Relaxed structures from a DFT study of interstitial H in amorphous InGaZnO4 of low density (5.53 g/cm³)

They can include metastable forms and reference structures, such as a clean host or a free molecule. Learned potentials proposed many of the starting structures, and made any amorphous part.

A periodic cell (24 Ga, 1 H, 24 In, 96 O and 24 Zn atoms, charge +1), relaxed in r2SCAN:
169
Lattice="13.1285 0 0 0 13.1285 0 0 0 13.1285" pbc="T T T"
Ga 11.679 0.343 -0.001
O 2.953 2.254 0.044
Zn 6.186 3.533 0.139
Zn 1.609 0.726 0.22
O 1.273 7.599 0.305
Zn 0.111 10.736 0.329
O 11.441 11.659 0.42
O 0.497 4.065 0.643
Ga 6.05 0.336 0.702
O 2.924 5.329 0.717
In 10.105 6.489 0.843
O 6.144 7.964 0.835
Zn 9.267 9.702 0.783
In 5.693 9.926 0.841
O 5.048 11.937 0.888
O 13.038 1.108 0.981
O 10.66 8.535 0.972
O 5.85 5.171 1.128
O 3.543 9.553 1.096
Zn 9.394 2.894 1.343
O 10.668 4.438 1.341
Zn 0.43 6.018 1.274
O 7.723 10.585 1.313
In 3.12 11.574 1.531
Ga 2.056 8.595 1.672
Zn 3.896 1.886 1.876
Zn 13.124 2.621 2.005
Ga 4.208 5.135 2.041
O 0.541 9.79 2.026
O 2.594 0.419 2.062
O 5.745 1.196 2.306
Zn 11.998 8.642 2.301
O 8.791 6.489 2.412
In 6.722 6.903 2.522
O 12.629 6.787 2.725
O 3.845 3.527 2.868
O 9.735 2.546 3.151
O 2.219 7.653 3.198
O 4.719 6.418 3.26
Zn 10.905 4.149 3.426
In 7.764 10.81 3.379
O 12.787 3.635 3.47
O 2.859 11.011 3.524
O 7.228 8.816 3.563
O 5.808 11.554 3.721
Zn 1.778 0.154 3.788
Ga 5.96 0.303 3.897
Zn 1.034 10.352 3.983
O 11.061 8.245 4.174
Ga 3.615 7.476 4.311
O 7.74 0.305 4.371
In 9.361 6.899 4.351
Ga 8.81 1.836 4.519
O 7.194 6.354 4.548
Ga 12.768 7.342 4.466
Ga 4.343 10.678 4.508
O 1.81 1.889 4.551
O 9.322 10.999 4.659
O 0.693 12.105 4.783
O 4.633 1.013 4.936
In 3.661 2.995 4.89
O 10.435 5.236 4.941
O 4.667 8.906 4.926
Ga 0.592 3.192 4.969
O 0.554 8.834 5.021
O 7.877 3.181 5.394
Ga 6.906 4.806 5.375
Zn 10.246 9.512 5.424
In 6.734 8.504 5.547
O 2.01 4.191 5.645
O 5.205 4.255 5.736
Zn 8.996 12.448 5.831
O 9.829 1.053 5.871
O 13.071 6.211 5.911
O 3.14 6.819 6.022
O 8.817 8.126 6.014
O 4.208 11.538 6.11
O 12.445 3.193 6.287
Ga 1.668 5.777 6.441
Ga 4.167 0.359 6.63
Ga 1.025 12.298 6.586
In 11.421 5.046 6.784
Zn 0.24 9.323 6.796
O 7.056 10.427 6.751
O 11.413 9.878 6.902
O 7.725 5.194 7.026
O 2.378 0.279 7.124
In 11.412 1.596 7.061
O 3.905 2.348 7.112
Ga 8.279 3.446 7.237
O 12.577 12.986 7.332
O 6.267 7.669 7.412
O 1.39 10.707 7.395
Ga 5.481 11.146 7.375
Ga 5.173 3.63 7.497
O 10.033 3.412 7.679
Zn 2.171 2.068 7.776
In 4.371 7.016 7.75
In 8.314 7.012 7.825
Zn 11.357 11.615 7.844
O 9.328 11.957 7.82
O 10.552 6.735 7.886
O 5.485 12.961 7.851
O 6.741 2.833 8.048
Ga 8.208 10.502 8.23
O 1.546 5.663 8.307
O 4.591 5.066 8.499
Zn 2.818 10.117 8.52
In 11.1 8.696 8.623
O 0.127 8.529 8.668
O 0.741 2.468 8.811
O 2.974 8.119 8.782
O 4.702 10.277 8.771
O 8.95 8.922 8.864
O 11.923 4.81 8.971
O 10.973 1.179 9.133
Ga 1.399 7.304 9.181
Zn 9.22 0.109 9.344
O 11.574 10.632 9.547
O 7.147 11.02 9.648
Ga 10.672 6.019 9.73
Zn 5.721 12.679 9.732
In 10.648 3.133 9.758
In 0.69 4.348 9.801
O 8.75 6.155 9.763
Zn 6.62 2.277 9.877
Zn 0.294 10.118 10.015
Zn 5.803 9.465 10.075
In 0.046 1.131 10.228
O 2.018 10.813 10.193
O 7.363 0.525 10.251
O 4.675 2.579 10.251
O 8.597 2.857 10.376
In 4.322 4.66 10.518
O 11.053 7.642 10.594
O 6.676 8.014 10.846
O 0.839 6.76 10.861
In 8.748 8.036 10.979
O 12.541 3.015 11.056
O 2.021 0.815 11.172
O 2.296 4.264 11.159
O 10.448 4.721 11.2
O 9.581 12.607 11.165
O 4.338 12.767 11.159
Ga 2.54 12.137 11.255
In 8.335 4.715 11.436
O 4.131 6.564 11.377
O 6.233 4.71 11.52
In 11.041 11.085 11.516
O 12.439 12.879 11.491
Ga 3.96 1.512 11.595
In 7.801 11.525 11.644
Ga 12.623 7.675 11.887
O 12.734 9.552 11.883
O 9.189 9.911 11.901
O 5.831 10.544 11.896
H 5.213 11.312 11.888
In 8.648 1.38 11.982
Zn 2.502 6.769 12.245
In 5.996 6.694 12.365
O 8.504 6.555 12.543
In 11.76 4.025 12.724
O 5.46 1.768 12.791
O 10.505 1.783 13.011
Ga 2.164 3.902 12.975
O 12.021 6.282 12.958
O 1.804 11.833 13.001
O 8.105 3.179 13.098
O 7.66 13.05 13.11

A periodic cell (24 Ga, 1 H, 24 In, 96 O and 24 Zn atoms, charge +1), relaxed in HSE06:
169
Lattice="13.1285 0 0 0 13.1285 0 0 0 13.1285" pbc="T T T"
Ga 11.665 0.318 0.034
O 2.901 2.255 0.036
Zn 6.21 3.532 0.145
Zn 1.605 0.708 0.268
O 1.308 7.601 0.308
Zn 0.111 10.718 0.317
O 11.421 11.625 0.4
O 0.492 4.095 0.635
Ga 6.07 0.31 0.727
O 2.932 5.314 0.726
O 6.14 7.95 0.843
Zn 9.32 9.776 0.754
In 5.712 9.911 0.807
In 10.084 6.513 0.858
O 5.078 11.911 0.92
O 13.022 1.086 1.009
O 10.644 8.536 1.009
O 3.563 9.558 1.047
O 5.853 5.168 1.134
Zn 9.432 2.878 1.311
O 10.67 4.454 1.299
Zn 0.464 6.058 1.287
O 7.73 10.567 1.33
In 3.148 11.562 1.525
Ga 2.091 8.608 1.657
Zn 3.949 1.875 1.843
Zn 13.09 2.654 1.964
Ga 4.217 5.117 2.046
O 0.555 9.782 2.007
O 2.634 0.402 2.062
O 5.787 1.159 2.332
Zn 12.014 8.632 2.301
O 8.781 6.474 2.425
In 6.717 6.891 2.529
O 12.649 6.791 2.744
O 3.872 3.502 2.866
O 9.694 2.583 3.148
O 2.254 7.697 3.193
O 4.719 6.402 3.262
Zn 10.885 4.147 3.435
In 7.756 10.755 3.381
O 12.752 3.597 3.478
O 2.901 10.954 3.492
O 7.221 8.783 3.586
Zn 1.782 0.175 3.777
O 5.844 11.548 3.768
Ga 5.979 0.295 3.931
Zn 1.069 10.325 3.965
O 11.037 8.221 4.181
Ga 3.628 7.47 4.311
O 7.741 0.344 4.43
In 9.34 6.886 4.361
Ga 8.814 1.864 4.533
O 7.186 6.334 4.548
Ga 12.736 7.338 4.485
Ga 4.363 10.665 4.511
O 1.805 1.893 4.569
O 9.306 10.997 4.647
O 0.743 12.083 4.762
O 4.634 1.01 4.945
In 3.653 2.986 4.883
O 4.679 8.894 4.935
Ga 0.585 3.195 4.964
O 10.441 5.249 4.95
O 0.525 8.832 5.014
O 7.884 3.199 5.417
Ga 6.893 4.801 5.388
Zn 10.228 9.505 5.413
O 2.007 4.214 5.589
In 6.724 8.484 5.563
O 5.198 4.233 5.739
O 9.867 1.069 5.846
Zn 8.997 12.472 5.801
O 13.062 6.209 5.921
O 3.141 6.811 6.02
O 8.798 8.109 6.018
O 4.208 11.527 6.106
O 12.463 3.198 6.311
Ga 1.664 5.773 6.425
Ga 4.159 0.347 6.623
Ga 1.019 12.286 6.568
In 11.421 5.045 6.787
Zn 0.223 9.334 6.788
O 7.036 10.402 6.765
O 11.392 9.865 6.9
O 7.708 5.208 7.036
O 2.375 0.256 7.116
In 11.425 1.597 7.052
O 3.89 2.342 7.12
Ga 8.273 3.472 7.252
O 12.553 12.974 7.261
O 6.25 7.645 7.415
O 1.371 10.708 7.407
Ga 5.468 11.135 7.38
Ga 5.156 3.623 7.497
O 10.026 3.431 7.684
In 4.36 6.997 7.746
Zn 2.169 2.016 7.804
In 8.305 7.016 7.829
Zn 11.346 11.611 7.823
O 9.315 11.962 7.802
O 10.545 6.735 7.886
O 5.462 12.947 7.853
O 6.734 2.857 8.057
Ga 8.203 10.507 8.22
O 1.532 5.659 8.292
O 4.573 5.054 8.507
Zn 2.811 10.108 8.53
In 11.089 8.699 8.616
O 0.112 8.523 8.661
O 2.966 8.099 8.768
O 4.697 10.264 8.771
O 0.76 2.454 8.858
O 8.946 8.928 8.86
O 11.927 4.817 8.972
O 10.986 1.204 9.118
Ga 1.385 7.3 9.161
Zn 9.222 0.129 9.316
O 11.574 10.637 9.534
O 7.144 11.028 9.636
In 10.655 3.145 9.746
Ga 10.659 6.027 9.712
Zn 5.716 12.695 9.732
In 0.696 4.347 9.78
O 8.741 6.172 9.763
Zn 6.631 2.298 9.881
Zn 0.294 10.117 9.994
Zn 5.803 9.476 10.086
O 7.358 0.542 10.24
O 2.016 10.817 10.202
In 0.054 1.171 10.302
O 4.687 2.587 10.315
O 8.62 2.858 10.382
In 4.331 4.663 10.527
O 11.046 7.647 10.575
O 0.838 6.785 10.85
O 6.682 8.038 10.884
In 8.745 8.039 10.98
O 12.532 3.054 11.073
O 9.575 12.605 11.128
O 2.022 0.803 11.17
O 2.287 4.298 11.156
O 10.444 4.737 11.174
O 4.335 12.771 11.181
Ga 2.539 12.135 11.265
In 8.344 4.715 11.44
O 4.15 6.551 11.387
O 6.249 4.722 11.524
In 11.044 11.108 11.484
O 12.42 12.9 11.508
Ga 3.948 1.508 11.63
In 7.81 11.528 11.606
Ga 12.608 7.69 11.848
O 12.726 9.556 11.864
O 9.199 9.924 11.879
O 5.841 10.575 11.891
H 5.222 11.338 11.885
In 8.657 1.369 11.97
Zn 2.506 6.77 12.224
In 6.002 6.693 12.372
O 8.526 6.555 12.532
In 11.788 4.155 12.692
O 5.391 1.764 12.897
Ga 2.158 3.914 12.968
O 12.015 6.333 12.959
O 1.815 11.833 13.011
O 10.458 1.705 13.052
O 8.11 3.166 13.073
O 7.643 13.039 13.063

A periodic cell (24 Ga, 24 In, 96 O and 24 Zn atoms), relaxed in r2SCAN:
168
Lattice="13.1285 0 0 0 13.1285 0 0 0 13.1285" pbc="T T T"
Ga 11.649 0.319 0.007
O 2.946 2.247 0.049
O 7.672 13.07 0.04
Zn 1.585 0.717 0.205
Zn 6.188 3.533 0.162
O 1.258 7.584 0.328
Zn 0.109 10.73 0.336
O 11.428 11.634 0.437
Ga 6.039 0.325 0.713
O 0.49 4.045 0.652
O 2.917 5.316 0.74
In 5.662 9.931 0.686
In 10.103 6.47 0.84
O 6.091 7.946 0.848
Zn 9.287 9.672 0.78
O 13.014 1.091 0.98
O 10.68 8.506 0.983
O 5.062 11.933 0.976
O 3.513 9.553 1.074
O 5.848 5.146 1.172
Zn 9.389 2.881 1.345
Zn 0.421 6 1.283
O 7.738 10.55 1.287
O 10.675 4.42 1.351
In 3.123 11.57 1.536
Ga 2.054 8.592 1.679
Zn 3.888 1.869 1.886
Zn 13.114 2.597 2.01
O 0.537 9.786 2.042
O 2.567 0.418 2.07
Ga 4.202 5.115 2.068
O 5.732 1.195 2.329
Zn 12.009 8.627 2.316
O 8.788 6.462 2.405
In 6.712 6.89 2.519
O 12.642 6.769 2.746
O 3.817 3.506 2.889
O 9.741 2.545 3.155
O 2.225 7.681 3.223
O 4.709 6.399 3.287
In 7.761 10.776 3.339
Zn 10.915 4.147 3.43
O 12.793 3.604 3.482
O 2.875 11.025 3.543
O 7.294 8.773 3.573
Zn 1.789 0.134 3.81
O 5.843 11.552 3.776
Ga 5.972 0.3 3.916
Zn 1.056 10.337 3.996
O 11.063 8.236 4.178
In 9.351 6.898 4.341
Ga 3.622 7.476 4.331
O 7.75 0.32 4.392
Ga 8.83 1.836 4.532
O 7.201 6.328 4.54
Ga 12.766 7.333 4.485
Ga 4.361 10.686 4.529
O 1.813 1.858 4.611
O 9.312 10.984 4.641
O 0.704 12.087 4.813
In 3.665 2.969 4.914
O 10.449 5.242 4.939
O 4.689 8.906 4.917
O 4.654 0.999 4.984
Ga 0.601 3.18 4.986
O 0.547 8.829 5.037
O 7.889 3.171 5.41
Ga 6.91 4.794 5.385
Zn 10.241 9.508 5.424
In 6.752 8.512 5.547
O 2.018 4.203 5.626
O 5.209 4.239 5.742
Zn 8.993 12.435 5.814
O 9.868 1.03 5.854
O 13.079 6.204 5.929
O 8.831 8.11 6.023
O 3.147 6.835 6.051
O 4.229 11.524 6.143
O 12.445 3.184 6.297
Ga 1.683 5.774 6.454
Ga 1.041 12.282 6.615
Ga 4.19 0.333 6.679
O 7.066 10.422 6.741
In 11.423 5.037 6.789
Zn 0.243 9.316 6.813
O 11.414 9.873 6.903
O 7.734 5.184 7.032
In 11.417 1.582 7.083
O 3.902 2.348 7.143
O 2.397 0.253 7.164
Ga 8.274 3.438 7.256
O 6.285 7.633 7.377
O 1.405 10.687 7.416
Ga 5.496 11.12 7.425
O 12.596 12.979 7.368
Ga 5.159 3.65 7.513
O 10.031 3.391 7.684
Zn 2.181 2.036 7.817
In 8.315 7.003 7.834
In 4.386 7.071 7.789
O 9.338 11.952 7.809
O 10.563 6.724 7.892
Zn 11.355 11.61 7.851
O 5.46 12.92 7.941
O 6.726 2.838 8.054
Ga 8.211 10.495 8.223
O 1.526 5.634 8.317
O 4.587 5.094 8.507
In 11.099 8.688 8.627
Zn 2.836 10.099 8.553
O 0.119 8.515 8.678
O 4.731 10.126 8.736
O 0.723 2.44 8.813
O 2.94 8.096 8.812
O 8.956 8.913 8.859
O 11.917 4.784 8.98
O 10.952 1.155 9.149
Ga 1.373 7.273 9.194
Zn 9.172 0.057 9.37
O 11.582 10.621 9.55
O 7.166 11.052 9.617
Ga 10.679 6.002 9.738
In 10.629 3.113 9.771
In 0.681 4.312 9.81
O 8.768 6.126 9.758
Zn 5.734 12.597 9.849
Zn 6.586 2.258 9.871
Zn 0.303 10.114 10.027
In 0.013 1.094 10.228
Zn 5.826 9.502 10.186
O 2.023 10.824 10.203
O 7.352 0.546 10.274
O 4.658 2.615 10.262
O 8.583 2.862 10.377
In 4.316 4.685 10.528
O 11.056 7.625 10.597
O 6.671 7.883 10.72
O 0.825 6.745 10.879
In 8.726 8.023 10.968
O 12.527 2.988 11.06
O 4.289 12.855 11.143
O 1.943 0.806 11.202
O 2.285 4.263 11.171
O 10.446 4.708 11.215
O 9.534 12.561 11.192
Ga 2.557 12.143 11.272
In 8.325 4.711 11.438
O 4.111 6.572 11.399
O 6.221 4.716 11.547
In 11.025 11.061 11.519
O 12.388 12.852 11.495
Ga 3.959 1.539 11.607
In 7.77 11.469 11.737
Ga 12.606 7.664 11.895
O 12.737 9.539 11.89
O 9.23 9.86 11.899
O 5.983 10.458 11.875
In 8.616 1.368 11.983
Zn 2.487 6.77 12.264
In 5.998 6.711 12.353
O 8.503 6.552 12.545
In 11.754 3.999 12.729
O 5.459 1.776 12.813
O 10.487 1.767 13.011
Ga 2.16 3.897 12.986
O 12.02 6.261 12.965
O 1.795 11.824 13.012
O 8.107 3.186 13.102

A periodic cell (24 Ga, 1 H, 24 In, 96 O and 24 Zn atoms, charge -1), relaxed in r2SCAN:
169
Lattice="13.1285 0 0 0 13.1285 0 0 0 13.1285" pbc="T T T"
Ga 11.537 0.297 0.097
Zn 6.183 3.525 0.137
O 1.631 11.785 0.066
O 2.818 2.313 0.162
O 1.294 7.577 0.244
Zn 13.073 10.69 0.338
Zn 1.496 0.726 0.414
O 11.168 11.559 0.355
In 5.791 9.944 0.533
Ga 6.164 0.299 0.74
Zn 9.629 10.145 0.662
O 0.445 4.1 0.797
In 10.002 6.594 0.802
O 6.073 7.961 0.851
O 3.565 9.613 0.871
O 2.794 5.336 1.022
O 10.64 8.603 1.034
O 5.207 11.884 1.008
O 5.821 5.168 1.141
O 12.884 0.979 1.169
Zn 9.387 2.867 1.222
O 7.824 10.506 1.219
O 10.592 4.492 1.291
Ga 2.12 8.675 1.502
In 3.239 11.566 1.54
Zn 1.006 6.073 1.68
Zn 4.07 1.861 1.828
Zn 12.954 2.627 1.999
O 0.55 9.742 1.989
O 2.704 0.403 2.059
Ga 4.253 5.109 2.15
Zn 12.075 8.482 2.23
O 5.891 1.13 2.374
O 8.761 6.483 2.414
In 6.708 6.894 2.557
O 12.749 6.703 2.783
O 3.991 3.459 2.902
O 2.329 7.627 2.985
O 9.542 2.703 3.098
In 7.747 10.671 3.26
Zn 10.82 4.205 3.352
O 4.754 6.399 3.358
O 12.659 3.557 3.536
O 3.01 10.899 3.53
O 7.211 8.712 3.611
Zn 1.809 0.201 3.745
Zn 1.142 10.292 3.914
O 5.905 11.528 3.857
Ga 6.067 0.272 3.976
O 11.065 8.162 4.161
Ga 3.592 7.518 4.281
O 7.837 0.318 4.444
In 9.329 6.877 4.367
O 1.833 1.917 4.522
Ga 8.884 1.866 4.546
Ga 12.727 7.312 4.518
O 9.371 10.919 4.459
O 7.261 6.22 4.607
Ga 4.427 10.714 4.669
O 0.803 12.059 4.68
In 3.7 2.985 4.906
O 10.429 5.222 4.942
O 4.686 0.985 4.968
Ga 0.596 3.197 4.963
O 0.65 8.763 4.959
O 4.64 8.898 4.991
Zn 10.261 9.498 5.345
O 2.026 4.286 5.482
Ga 7.056 4.682 5.504
O 10.159 0.998 5.579
O 7.88 2.998 5.611
In 6.695 8.483 5.591
Zn 9.184 12.436 5.612
O 5.26 4.296 5.739
O 13.028 6.21 5.972
O 3.075 6.874 5.995
O 8.798 8.131 6.039
O 4.393 11.562 6.306
O 12.598 3.192 6.409
Ga 1.639 5.776 6.426
Ga 1.061 12.294 6.496
Ga 4.175 0.361 6.655
Zn 0.324 9.336 6.722
O 6.961 10.358 6.706
In 11.389 4.964 6.796
O 11.489 9.786 6.792
O 2.364 0.324 7.061
In 11.453 1.577 7.06
O 3.886 2.42 7.075
O 12.582 12.914 7.137
O 7.794 5.009 7.184
O 1.538 10.699 7.254
O 6.252 7.588 7.43
Ga 8.238 3.141 7.529
Ga 5.121 3.748 7.494
O 9.422 11.789 7.488
O 10.087 3.341 7.68
In 4.319 7.021 7.709
Ga 5.718 11.365 7.677
Zn 11.365 11.587 7.693
Zn 2.202 2.064 7.838
In 8.312 6.911 7.808
O 10.545 6.688 7.856
H 8.432 1.242 7.97
Ga 8.327 10.37 7.974
O 5.339 0.052 8.094
O 6.538 2.942 8.29
O 1.611 5.75 8.299
O 4.468 5.112 8.537
In 11.122 8.656 8.53
Zn 2.869 10.274 8.547
O 0.168 8.588 8.601
O 3.053 8.25 8.804
O 8.966 8.864 8.813
O 11.971 4.839 8.99
Zn 8.415 13.101 9.002
O 11.48 1.316 9.147
O 1.05 2.605 9.084
Ga 1.454 7.404 9.128
O 4.726 10.567 9.072
O 7.292 11.307 9.193
Zn 5.853 1.569 9.402
O 11.586 10.634 9.411
Ga 10.673 6.015 9.723
In 10.745 3.119 9.783
O 8.751 6.164 9.76
In 0.734 4.486 9.876
Zn 0.26 10.117 9.989
Zn 5.705 9.322 10.122
O 1.918 10.96 10.166
O 4.328 2.516 10.343
O 8.726 2.817 10.254
In 0.05 1.271 10.38
Zn 5.329 12.134 10.353
O 6.841 0.403 10.546
O 11.054 7.678 10.516
In 4.322 4.629 10.56
O 9.401 12.712 10.743
O 0.812 6.846 10.781
O 6.685 7.928 10.773
In 8.766 8.065 10.951
O 12.619 3.179 11.199
O 10.433 4.761 11.187
In 8.303 4.644 11.308
In 10.954 11.307 11.252
O 1.791 0.822 11.44
O 2.271 4.55 11.37
O 4.164 6.563 11.423
O 6.205 4.69 11.535
In 7.8 11.58 11.542
Ga 2.278 12.131 11.464
O 4.013 12.796 11.553
O 12.33 12.911 11.592
O 5.992 10.587 11.657
In 8.535 1.393 11.792
Ga 3.787 1.525 11.794
O 12.706 9.601 11.833
O 9.253 10 11.752
Ga 12.603 7.741 11.861
Zn 2.448 6.728 12.118
In 6.05 6.665 12.393
O 8.434 6.55 12.483
In 11.826 4.333 12.746
O 11.906 6.442 12.925
O 10.334 1.647 13.026
O 5.295 1.771 13.038
O 8.06 3.175 12.984
Ga 2.085 3.958 13.114
O 7.766 13.062 13.112

A periodic cell (24 Ga, 1 H, 24 In, 96 O and 24 Zn atoms, charge -1), relaxed in HSE06:
169
Lattice="13.1285 0 0 0 13.1285 0 0 0 13.1285" pbc="T T T"
Ga 11.539 0.282 0.108
Zn 6.204 3.531 0.135
O 1.656 11.774 0.057
O 2.811 2.316 0.151
O 1.349 7.562 0.273
Zn 13.092 10.678 0.325
O 11.181 11.547 0.341
Zn 1.497 0.712 0.412
In 5.807 9.947 0.535
Ga 6.162 0.292 0.741
Zn 9.632 10.142 0.658
O 0.436 4.093 0.765
In 9.986 6.604 0.803
O 6.094 7.966 0.845
O 3.592 9.621 0.881
O 5.207 11.878 1.003
O 5.829 5.167 1.148
O 2.803 5.287 1.067
O 10.625 8.596 1.065
O 12.886 0.964 1.171
Zn 9.405 2.872 1.216
O 7.827 10.501 1.24
O 10.598 4.506 1.27
Ga 2.153 8.682 1.506
In 3.251 11.565 1.538
Zn 1.082 6.108 1.73
Zn 4.074 1.853 1.832
Zn 12.954 2.64 1.962
O 0.568 9.733 1.977
O 2.706 0.393 2.054
Ga 4.279 5.084 2.167
Zn 12.099 8.456 2.207
O 5.894 1.106 2.377
O 8.756 6.506 2.415
In 6.708 6.902 2.558
O 12.781 6.705 2.8
O 4.026 3.44 2.928
O 2.354 7.641 2.995
O 9.533 2.71 3.099
In 7.739 10.651 3.269
Zn 10.828 4.186 3.358
O 4.763 6.396 3.356
O 12.655 3.514 3.534
O 3.021 10.89 3.516
O 7.171 8.714 3.625
Zn 1.804 0.212 3.742
Zn 1.145 10.29 3.905
O 5.916 11.527 3.869
Ga 6.07 0.27 3.984
O 11.05 8.133 4.171
Ga 3.61 7.508 4.29
In 9.325 6.849 4.371
O 7.832 0.334 4.456
O 1.84 1.918 4.536
Ga 8.884 1.872 4.546
Ga 12.716 7.314 4.529
O 9.348 10.913 4.466
O 7.267 6.198 4.588
Ga 4.43 10.707 4.659
O 0.819 12.056 4.682
In 3.699 2.978 4.919
O 10.441 5.218 4.944
O 4.698 0.987 4.982
Ga 0.595 3.191 4.959
O 0.623 8.775 4.96
O 4.638 8.896 5.002
Zn 10.25 9.481 5.333
O 2.02 4.28 5.478
Ga 7.042 4.68 5.502
O 10.154 1.008 5.584
O 7.884 3.009 5.604
In 6.69 8.482 5.602
Zn 9.177 12.442 5.61
O 5.254 4.287 5.748
O 13.031 6.204 5.971
O 3.082 6.857 5.998
O 8.78 8.106 6.029
O 4.385 11.562 6.291
O 12.595 3.188 6.404
Ga 1.638 5.767 6.421
Ga 1.048 12.297 6.497
Ga 4.173 0.357 6.655
Zn 0.303 9.357 6.72
O 6.945 10.342 6.736
In 11.393 4.962 6.794
O 11.463 9.788 6.796
O 2.363 0.318 7.056
In 11.452 1.582 7.053
O 3.885 2.422 7.085
O 12.558 12.912 7.112
O 7.793 5.015 7.172
O 1.514 10.711 7.272
O 6.239 7.562 7.415
Ga 8.239 3.151 7.509
Ga 5.115 3.751 7.501
O 9.396 11.794 7.496
O 10.085 3.353 7.68
In 4.312 7.012 7.709
Ga 5.687 11.352 7.665
Zn 11.344 11.587 7.699
O 10.541 6.686 7.85
In 8.306 6.906 7.801
Zn 2.202 2.043 7.851
H 8.438 1.257 7.959
Ga 8.314 10.378 7.994
O 5.336 0.039 8.092
O 6.543 2.954 8.28
O 1.595 5.745 8.294
O 4.465 5.114 8.546
In 11.107 8.658 8.518
O 0.148 8.585 8.597
Zn 2.852 10.261 8.562
O 3.035 8.23 8.784
O 8.961 8.861 8.803
O 11.974 4.846 8.984
Zn 8.402 13.112 9.013
O 11.509 1.352 9.135
O 1.08 2.6 9.12
Ga 1.432 7.4 9.109
O 4.718 10.563 9.066
O 7.286 11.284 9.232
Zn 5.855 1.589 9.4
O 11.569 10.634 9.418
Ga 10.661 6.016 9.703
In 10.746 3.132 9.771
O 8.744 6.17 9.751
In 0.734 4.477 9.866
Zn 0.248 10.12 9.983
Zn 5.73 9.358 10.139
O 1.909 10.957 10.176
O 8.751 2.815 10.28
Zn 5.34 12.148 10.334
In 0.041 1.295 10.407
O 4.343 2.54 10.37
O 6.855 0.415 10.524
O 11.04 7.681 10.49
In 4.333 4.643 10.57
O 9.401 12.713 10.749
O 0.805 6.869 10.774
O 6.692 7.946 10.791
In 8.762 8.065 10.941
O 12.605 3.204 11.195
O 10.434 4.774 11.169
In 10.946 11.319 11.25
In 8.313 4.644 11.308
O 1.777 0.813 11.444
O 2.266 4.572 11.372
O 4.176 6.554 11.441
O 6.221 4.709 11.536
In 7.805 11.581 11.528
Ga 2.285 12.138 11.455
O 4.01 12.818 11.518
O 12.309 12.926 11.586
O 9.252 10.001 11.746
O 5.999 10.607 11.673
In 8.55 1.389 11.802
Ga 3.794 1.534 11.804
Ga 12.561 7.747 11.806
O 12.704 9.592 11.824
Zn 2.439 6.735 12.09
In 6.059 6.673 12.392
O 8.451 6.555 12.468
In 11.835 4.391 12.728
O 11.886 6.48 12.91
O 8.071 3.174 12.975
O 10.314 1.604 13.056
O 5.288 1.773 13.06
Ga 2.083 3.963 13.112
O 7.746 13.057 13.087
